Relaxed crystal structures

LiBi3O8 (Cmmm), relaxed in r2SCAN+rVV10:
{"group": "Cmmm", "cell": {"a": 6.74, "b": 6.986, "c": 6.581}, "sites": [["Li", "2a", 0, 0, 0], ["Bi", "2d", 0, 0, 0.5], ["Bi", "4l", 0, 0.5, 0.2397], ["O", "4i", 0, 0.3033, 0], ["O", "4j", 0, 0.3082, 0.5], ["O", "8o", 0.193, 0, 0.2539]]}

NaBi3O8 (Cmmm), relaxed in r2SCAN+rVV10:
{"group": "Cmmm", "cell": {"a": 6.828, "b": 7.121, "c": 6.68}, "sites": [["Na", "2a", 0, 0, 0], ["Bi", "2d", 0, 0, 0.5], ["Bi", "4l", 0, 0.5, 0.2435], ["O", "4i", 0, 0.3133, 0], ["O", "4j", 0, 0.3067, 0.5], ["O", "8o", 0.1981, 0, 0.265]]}

LiBi3O8 (Immm), relaxed in r2SCAN+rVV10:
{"group": "Immm", "cell": {"a": 6.743, "b": 6.96, "c": 6.567}, "sites": [["Li", "2a", 0, 0, 0], ["Bi", "2c", 0, 0, 0.5], ["Bi", "4j", 0, 0.5, 0.2381], ["O", "4g", 0, 0.3004, 0], ["O", "4h", 0, 0.3112, 0.5], ["O", "8m", 0.192, 0, 0.2512]]}

NaBi3O8 (C2/m), relaxed in r2SCAN+rVV10:
{"group": "C2/m", "cell": {"a": 19.709, "b": 6.69, "c": 4.932, "beta": 87.53}, "sites": [["Na", "4i", 0.126, 0, 0.5028], ["Bi", "4i", 0.1245, 0.5, 0.4983], ["Bi", "4g", 0, 0.2428, 0], ["Bi", "4e", 0.25, 0.25, 0], ["O", "4i", 0.2045, 0, 0.8297], ["O", "4i", 0.0439, 0, 0.1984], ["O", "4i", 0.2064, 0.5, 0.7746], ["O", "4i", 0.044, 0.5, 0.2087], ["O", "8j", 0.1702, 0.2654, 0.2848], ["O", "8j", 0.0795, 0.2654, 0.714]]}

Y2Bi4O8Te (P4/mmm), relaxed in r2SCAN+rVV10:
{"group": "P4/mmm", "cell": {"a": 5.465, "c": 9.572}, "sites": [["Y", "1a", 0, 0, 0], ["Y", "1c", 0.5, 0.5, 0], ["Bi", "4i", 0, 0.5, 0.2596], ["O", "8r", 0.2516, 0.2516, 0.1436], ["Te", "1b", 0, 0, 0.5]]}

La2Bi4O8Te (P4/mmm), relaxed in r2SCAN+rVV10:
{"group": "P4/mmm", "cell": {"a": 5.613, "c": 9.672}, "sites": [["La", "1a", 0, 0, 0], ["La", "1c", 0.5, 0.5, 0], ["Bi", "4i", 0, 0.5, 0.2658], ["O", "8r", 0.2518, 0.2518, 0.1562], ["Te", "1b", 0, 0, 0.5]]}

Y2Bi4O8Te (I4/mmm), relaxed in r2SCAN+rVV10:
{"group": "I4/mmm", "cell": {"a": 5.466, "c": 19.114}, "sites": [["Y", "4e", 0, 0, 0.2492], ["Bi", "8g", 0, 0.5, 0.12], ["O", "16m", 0.2525, 0.2525, 0.1781], ["Te", "2a", 0, 0, 0]]}

Y2Bi4O8Te (Cmmm), relaxed in r2SCAN+rVV10:
{"group": "Cmmm", "cell": {"a": 7.681, "b": 18.532, "c": 3.902}, "sites": [["Te", "2a", 0, 0, 0], ["Y", "4i", 0, 0.2531, 0], ["Bi", "8q", 0.242, 0.1157, 0.5], ["O", "4j", 0, 0.1765, 0.5], ["O", "4j", 0, 0.3234, 0.5], ["O", "8p", 0.2479, 0.1752, 0]]}

Y2Bi4O8Te (P42/mcm), relaxed in r2SCAN+rVV10:
{"group": "P4_2/mcm", "cell": {"a": 5.48, "c": 20.558}, "sites": [["Te", "2b", 0, 0, 0.25], ["Bi", "8o", 0.2472, 0.2472, 0.1207], ["Y", "4j", 0.2559, 0.2559, 0.5], ["O", "4g", 0, 0, 0.0673], ["O", "4h", 0.5, 0.5, 0.0655], ["O", "8k", 0, 0.5, 0.0675]]}
